Relaxed structures: Fm-3m Ag(111) on P-62m NaO(10-10)

11 cells of Ag(111) on 3 of NaO(10-10), with [21-3] along [1-213]; the film is strained by +3.6% and −2.0% in the plane and −0.4% along its normal. The learned potential PET-MAD placed the film on the substrate, for up to three pairs of terminations. DFT then relaxed up to 6 Å on each side of the interface, with the rest of the substrate held and the rest of the film rigid, and the same atoms of each slab alone.

The interface (Ag55Na72O72), relaxed in r2SCAN+rVV10:
199
Lattice="4.4 6.1055 0 -8.8 6.1055 0 0 0 44.8" pbc="T T F"
Na -2.2 4.462 6.742
Na 2.2 4.462 6.742
Na -2.2 10.568 6.742
O -8.051 6.067 6.942
O -3.651 6.067 6.942
O 0.749 6.067 6.942
Na -0.001 2.004 6.988
O -5.159 6.072 6.957
O -0.759 6.072 6.957
O 3.641 6.072 6.957
Na -4.401 8.11 6.988
Na -0.001 8.11 6.988
O -2.965 3.062 8.511
O -1.442 3.068 8.506
O 1.435 3.062 8.511
O -5.842 9.173 8.506
O -2.965 9.168 8.511
O -1.442 9.173 8.506
Na -6.604 6.925 8.589
Na -2.203 6.925 8.589
Na 2.196 6.925 8.589
Na -4.401 4.878 8.671
Na -0.001 4.878 8.671
Na -4.401 10.984 8.671
Na -0.001 2.133 10.174
Na -4.401 8.239 10.174
Na -0.001 8.239 10.174
O -8.033 6.117 10.391
O -5.167 6.115 10.394
O -3.633 6.117 10.391
O -0.767 6.115 10.394
O 0.767 6.117 10.391
O 3.633 6.115 10.394
Na -2.2 4.172 10.534
Na 2.2 4.172 10.534
Na -2.2 10.277 10.534
Na -6.6 7.222 11.957
Na -2.2 7.222 11.957
Na 2.2 7.222 11.957
O -3.628 3.053 12.129
O -0.772 3.053 12.129
O 0.772 3.053 12.129
O -5.172 9.158 12.129
O -3.628 9.158 12.129
O -0.772 9.158 12.129
Na -4.4 5.189 12.304
Na 0 5.189 12.304
Na -4.4 11.295 12.304
Na 0 1.832 13.891
Na -2.2 3.872 13.891
Na 2.2 3.872 13.891
O -7.362 6.106 13.891
O -5.838 6.106 13.891
O -2.962 6.105 13.891
O -1.438 6.105 13.891
O 1.438 6.105 13.891
O 2.962 6.105 13.891
Na -4.4 7.938 13.891
Na 0 7.938 13.891
Na -2.2 9.977 13.891
Na -4.4 5.189 15.478
Na 0 5.189 15.478
Na -4.4 11.295 15.478
O -3.628 3.053 15.654
O -0.772 3.053 15.654
O 0.772 3.053 15.654
O -5.172 9.158 15.654
O -3.628 9.158 15.654
O -0.772 9.158 15.654
Na -6.6 7.222 15.826
Na -2.2 7.222 15.826
Na 2.2 7.222 15.826
Na -2.2 4.17 17.244
Na 2.2 4.17 17.244
Na -2.2 10.275 17.244
O -8.028 6.106 17.416
O -5.172 6.106 17.416
O -3.628 6.106 17.416
O -0.772 6.105 17.416
O 0.772 6.105 17.416
O 3.628 6.105 17.416
Na 0 2.137 17.592
Na -4.4 8.242 17.592
Na 0 8.242 17.592
O -2.962 3.053 19.179
O -1.438 3.053 19.179
O 1.438 3.053 19.179
Na -4.4 4.885 19.179
Na 0 4.885 19.179
Na -6.6 6.925 19.179
Na -2.2 6.924 19.179
Na 2.2 6.924 19.179
O -5.838 9.158 19.179
O -2.962 9.158 19.179
O -1.438 9.158 19.179
Na -4.4 10.991 19.179
Na 0 2.137 20.766
Na -4.4 8.242 20.766
Na 0 8.242 20.766
O -8.028 6.106 20.941
O -5.172 6.106 20.941
O -3.628 6.106 20.941
O -0.772 6.105 20.941
O 0.772 6.105 20.941
O 3.628 6.105 20.941
Na -2.2 4.17 21.113
Na 2.2 4.17 21.113
Na -2.2 10.275 21.113
Na -6.596 7.227 22.529
Na -2.2 7.225 22.538
Na 2.193 7.234 22.527
O -3.634 3.054 22.715
O -0.772 3.063 22.702
O 0.764 3.062 22.681
O -5.165 9.161 22.682
O -3.629 9.16 22.702
O -0.771 9.155 22.703
Na -4.401 5.182 22.898
Na -0.008 5.193 22.896
Na -4.397 11.29 22.895
Na 0.016 1.807 24.412
Na -4.409 7.934 24.435
Na 2.199 3.905 24.474
O -7.355 6.104 24.479
O -5.838 6.108 24.472
O -2.961 6.109 24.493
O -1.445 6.101 24.505
O 1.434 6.119 24.471
O 2.951 6.123 24.459
Na -0.014 7.929 24.457
Na -2.198 3.872 24.57
Na -2.216 10.014 24.556
O 0.809 3.022 26.125
Na -4.366 5.143 26.113
Na 0.008 5.102 26.098
O -5.217 9.176 26.118
Na -4.444 11.285 26.131
O -0.69 2.961 26.237
O -0.771 9.178 26.201
O -3.674 2.971 26.275
Na -6.573 7.378 26.268
Na -2.234 7.434 26.273
Na 2.21 7.361 26.266
O -3.719 9.168 26.25
Ag -0.692 2.642 28.635
Ag 2.099 3.221 28.56
Ag -5.532 4.25 28.706
Ag -2.674 4.883 28.74
Ag 0.877 8.228 28.698
Ag -3.864 9.718 28.657
Ag 2.888 5.963 28.809
Ag -7.532 6.426 28.824
Ag -4.71 6.958 28.772
Ag 0.108 5.486 28.881
Ag -1.886 7.552 28.958
Ag -2.208 3.224 31.027
Ag 0.596 3.761 31.033
Ag -6.256 7.696 31.042
Ag -5.423 10.424 31.028
Ag -0.247 1.038 31.085
Ag -4.244 5.43 31.092
Ag 1.366 6.594 31.12
Ag -3.476 8.242 31.105
Ag -0.615 8.801 31.092
Ag -2.639 10.968 31.087
Ag -1.44 5.966 31.175
Ag -1.769 1.653 33.414
Ag 1.031 2.208 33.414
Ag -3.769 3.874 33.414
Ag -0.969 4.429 33.414
Ag 1.831 4.984 33.414
Ag -5.769 6.094 33.414
Ag -2.969 6.649 33.414
Ag -0.169 7.204 33.414
Ag -4.969 8.869 33.414
Ag -2.169 9.424 33.414
Ag -4.169 11.644 33.414
Ag -0.528 2.825 35.737
Ag 2.272 3.38 35.737
Ag -5.328 4.49 35.737
Ag -2.528 5.045 35.737
Ag 0.272 5.6 35.737
Ag 3.072 6.155 35.737
Ag -7.328 6.71 35.737
Ag -4.528 7.265 35.737
Ag -1.728 7.82 35.737
Ag 1.072 8.375 35.737
Ag -3.728 10.04 35.737
Ag -0.093 1.215 38.079
Ag -2.093 3.435 38.079
Ag 0.707 3.99 38.079
Ag -6.893 5.101 38.079
Ag -4.093 5.656 38.079
Ag -1.293 6.211 38.079
Ag 1.507 6.766 38.079
Ag -6.093 7.876 38.079
Ag -3.293 8.431 38.079
Ag -0.493 8.986 38.079
Ag -5.293 10.651 38.079

The strained slab of Fm-3m Ag(111) alone (Ag55), relaxed in r2SCAN+rVV10:
55
Lattice="4.4 6.1055 0 -8.8 6.1055 0 0 0 22.4" pbc="T T F"
Ag -0.688 2.611 6.534
Ag 2.111 3.167 6.536
Ag -5.487 4.277 6.533
Ag -2.688 4.833 6.532
Ag 0.113 5.386 6.534
Ag 2.912 5.943 6.532
Ag -7.488 6.498 6.534
Ag -4.688 7.052 6.533
Ag -1.888 7.609 6.531
Ag 0.911 8.162 6.532
Ag -3.888 9.829 6.532
Ag -0.247 1.002 8.876
Ag -2.25 3.222 8.875
Ag 0.55 3.778 8.876
Ag -4.248 5.441 8.875
Ag -1.449 5.997 8.873
Ag 1.352 6.553 8.875
Ag -6.245 7.662 8.876
Ag -3.45 8.218 8.873
Ag -0.649 8.772 8.875
Ag -5.449 10.439 8.875
Ag -2.648 10.992 8.874
Ag -1.803 1.615 11.203
Ag 0.997 2.17 11.203
Ag -3.803 3.836 11.203
Ag -1.003 4.391 11.203
Ag 1.797 4.946 11.203
Ag -5.803 6.056 11.203
Ag -3.003 6.611 11.203
Ag -0.203 7.166 11.203
Ag -5.003 8.831 11.203
Ag -2.203 9.386 11.203
Ag -4.203 11.606 11.203
Ag -0.562 2.787 13.527
Ag 2.238 3.342 13.527
Ag -5.362 4.452 13.527
Ag -2.562 5.007 13.527
Ag 0.238 5.562 13.527
Ag 3.038 6.117 13.527
Ag -7.362 6.672 13.527
Ag -4.562 7.227 13.527
Ag -1.762 7.782 13.527
Ag 1.038 8.337 13.527
Ag -3.762 10.002 13.527
Ag -0.128 1.177 15.869
Ag -2.127 3.397 15.869
Ag 0.672 3.953 15.869
Ag -6.928 5.063 15.869
Ag -4.128 5.618 15.869
Ag -1.327 6.173 15.869
Ag 1.473 6.728 15.869
Ag -6.128 7.838 15.869
Ag -3.327 8.393 15.869
Ag -0.528 8.948 15.869
Ag -5.327 10.613 15.869
